Relaxed structures: P4/mmm CoPt(101) on Fm-3m PbTe(111)

3 cells of CoPt(101) on 2 of PbTe(111), with [10-1] along [10-1]; the film is strained by +0.6% and −0.6% in the plane and +0.0% along its normal. The learned potential PET-MAD placed the film on the substrate, for up to three pairs of terminations. DFT then relaxed up to 6 Å on each side of the interface, with the rest of the substrate held and the rest of the film rigid, and the same atoms of each slab alone.

The interface (18 Co, 12 Pb, 18 Pt and 12 Te atoms), relaxed in r2SCAN+rVV10:
60
Lattice="4.6017 0 0 0 7.9703 0 0 0 48" pbc="T T F"
Pb 0.011 0.081 7.078
Te 2.307 6.653 8.547
Te 4.596 2.635 8.563
Pb 2.301 1.402 10.316
Pb 0.008 5.352 10.644
Te 0 0 12.375
Te 2.301 3.985 12.375
Pb 0 2.657 14.254
Pb 2.301 6.642 14.254
Te 2.301 1.328 16.132
Te 0 5.314 16.132
Pb 0 0 18.011
Pb 2.301 3.985 18.011
Te 0 2.657 19.89
Te 2.301 6.642 19.89
Pb 2.301 1.328 21.768
Pb 0 5.314 21.768
Te 0.064 7.936 23.589
Te 2.309 4.019 23.683
Pb 4.594 2.622 25.397
Pb 2.363 6.673 25.611
Te 0.156 5.277 27.35
Pb 2.457 3.118 27.848
Te 0.946 0.496 27.962
Pt 4.045 5.636 29.979
Pt 4 0.326 30.103
Pt 4.066 2.987 30.135
Co 1.711 6.978 30.135
Co 1.689 1.707 30.217
Co 1.684 4.338 30.188
Pt 2.546 5.644 32.227
Co 0.196 6.954 32.225
Pt 2.512 0.323 32.277
Co 0.181 1.645 32.285
Pt 2.506 2.981 32.303
Co 0.201 4.314 32.268
Pt 0.959 0.322 34.429
Co 3.253 1.644 34.448
Pt 0.96 2.981 34.439
Co 3.257 4.328 34.44
Pt 0.975 5.642 34.405
Co 3.261 6.963 34.429
Pt 4.024 0.325 36.596
Co 1.723 1.653 36.596
Pt 4.024 2.981 36.596
Co 1.723 4.31 36.596
Pt 4.024 5.638 36.596
Co 1.723 6.967 36.596
Pt 2.453 0.325 38.764
Co 0.152 1.653 38.764
Pt 2.453 2.981 38.764
Co 0.152 4.31 38.764
Pt 2.453 5.638 38.764
Co 0.152 6.967 38.764
Pt 0.882 0.325 40.931
Co 3.183 1.653 40.931
Pt 0.882 2.981 40.931
Co 3.183 4.31 40.931
Pt 0.882 5.638 40.931
Co 3.183 6.967 40.931

The slab of Fm-3m PbTe(111) alone (12 Pb and 12 Te atoms), relaxed in r2SCAN+rVV10:
24
Lattice="4.6017 0 0 0 7.9703 0 0 0 35.84" pbc="T T F"
Pb 0.011 0.081 6.976
Te 2.307 6.653 8.445
Te 4.596 2.635 8.461
Pb 2.301 1.402 10.214
Pb 0.008 5.352 10.541
Te 0 0 12.273
Te 2.301 3.985 12.273
Pb 0 2.657 14.151
Pb 2.301 6.642 14.151
Te 2.301 1.328 16.03
Te 0 5.314 16.03
Pb 0 0 17.909
Pb 2.301 3.985 17.909
Te 0 2.657 19.787
Te 2.301 6.642 19.787
Pb 2.301 1.328 21.666
Pb 0 5.314 21.666
Te 2.3 4 23.528
Te 0 0.009 23.558
Pb 2.301 6.619 25.267
Pb 4.6 2.601 25.578
Te 2.299 1.313 27.311
Te 4.601 5.343 27.357
Pb 2.3 3.891 28.749

The strained slab of P4/mmm CoPt(101) alone (18 Co and 18 Pt atoms), relaxed in r2SCAN+rVV10:
36
Lattice="4.6017 0 0 0 7.9703 0 0 0 24" pbc="T T F"
Pt 4.105 0.327 6.58
Pt 4.105 2.984 6.58
Pt 4.105 5.641 6.58
Co 1.74 1.646 6.662
Co 1.74 4.303 6.662
Co 1.74 6.96 6.662
Co 0.173 1.672 8.737
Co 0.173 4.329 8.737
Co 0.173 6.985 8.737
Pt 2.495 0.34 8.766
Pt 2.495 2.997 8.766
Pt 2.495 5.653 8.766
Pt 0.941 0.334 10.917
Co 3.234 1.664 10.922
Pt 0.941 2.991 10.917
Co 3.234 4.321 10.922
Pt 0.941 5.647 10.917
Co 3.234 6.978 10.922
Pt 3.976 0.331 13.084
Co 1.675 1.66 13.084
Pt 3.976 2.988 13.084
Co 1.675 4.317 13.084
Pt 3.976 5.645 13.084
Co 1.675 6.973 13.084
Pt 2.405 0.331 15.251
Co 0.104 1.66 15.251
Pt 2.405 2.988 15.251
Co 0.104 4.317 15.251
Pt 2.405 5.645 15.251
Co 0.104 6.973 15.251
Pt 0.834 0.331 17.419
Co 3.135 1.66 17.419
Pt 0.834 2.988 17.419
Co 3.135 4.317 17.419
Pt 0.834 5.645 17.419
Co 3.135 6.973 17.419
